Relaxed structures: In0.0625Al0.125Ga0.8125As/In0.125Ga0.875As0.8125P0.1875 on GaAs(001)

Each layer is strained to the substrate's lattice, and an alloy is one quasirandom cell.

A superlattice of the two layers (Al2As43Ga40In6P5), relaxed in r2SCAN:
96
Lattice="7.9917 0 0 0 7.9917 0 0 0 34.1489" pbc="T T T"
Ga 0.037 4.023 0.747
Ga 3.979 7.92 0.742
Ga 3.968 4.057 0.766
In 0.013 7.961 0.752
As 6 4.008 2.144
As 1.999 4.03 2.208
As 5.898 7.978 2.235
As 2.091 7.96 2.27
Ga 2.018 2.012 3.604
Ga 5.971 2.018 3.589
Ga 5.983 5.972 3.615
Ga 2.008 5.98 3.665
As 3.998 2.011 5.033
As 7.986 1.996 4.996
As 7.98 5.996 5.034
As 4.006 5.979 5.052
Ga 3.998 0.002 6.442
Al 7.984 0.007 6.433
Ga 3.998 3.993 6.443
Ga 7.987 3.99 6.431
As 2.007 3.993 7.837
As 5.982 3.988 7.842
As 1.991 0.002 7.851
As 5.997 0.005 7.857
Ga 2.01 2.008 9.261
Al 5.976 2.006 9.258
Ga 2.009 5.983 9.257
Ga 5.978 5.982 9.254
As 7.983 2.087 10.623
As 7.987 5.911 10.631
As 3.997 1.987 10.692
As 3.995 6.004 10.697
Ga 3.992 0.005 12.14
In 7.985 0.007 12.147
Ga 3.998 3.991 12.09
Ga 7.983 3.994 12.126
As 2.017 3.986 13.507
As 5.966 3.993 13.542
As 2.089 0.015 13.644
As 5.893 0.008 13.658
Ga 2.032 5.953 14.946
Ga 2.029 2.045 15.002
Ga 5.951 2.031 15.022
Ga 5.943 5.966 15
As 0.019 5.914 16.3
As 0.003 2.09 16.369
As 3.956 5.978 16.436
As 3.98 2.016 16.482
Ga 0.019 4.038 17.832
Ga 3.974 4.018 17.876
In 0.068 7.965 17.864
Ga 3.926 7.973 17.869
As 5.999 4.107 19.226
As 1.993 4.008 19.303
As 5.897 7.885 19.268
P 2.096 7.981 19.369
Ga 2.023 1.966 20.686
In 5.99 2.004 20.719
Ga 2.057 6.025 20.726
Ga 5.934 5.995 20.769
As 0.014 6.011 22.111
P 3.981 5.997 22.136
As 0.112 1.979 22.189
As 3.9 1.994 22.21
Ga 0.03 4.012 23.533
Ga 3.975 4.055 23.5
Ga 3.94 7.934 23.546
Ga 0.062 7.973 23.579
As 2.021 4.016 24.933
As 5.978 4.002 24.904
P 2.007 7.973 24.937
As 5.992 7.984 24.918
Ga 2.019 1.959 26.281
Ga 5.976 1.998 26.326
Ga 2.011 6.035 26.287
Ga 5.982 5.993 26.332
As 0.017 2.061 27.69
As 0.027 5.934 27.668
As 3.967 6.024 27.73
As 3.98 1.965 27.753
Ga 0.042 4.019 29.145
Ga 3.97 4.008 29.095
In 0.063 7.974 29.241
Ga 3.94 7.975 29.213
As 5.971 4.092 30.472
As 2.04 4 30.584
As 5.889 7.89 30.64
P 2.113 7.985 30.72
Ga 2.06 1.99 32.01
In 5.959 2.048 32.041
Ga 2.088 5.997 32.037
Ga 5.905 5.939 32.066
As 0.007 5.901 33.348
As 0.116 2.087 33.449
P 3.987 5.969 33.491
As 3.904 2.007 33.591
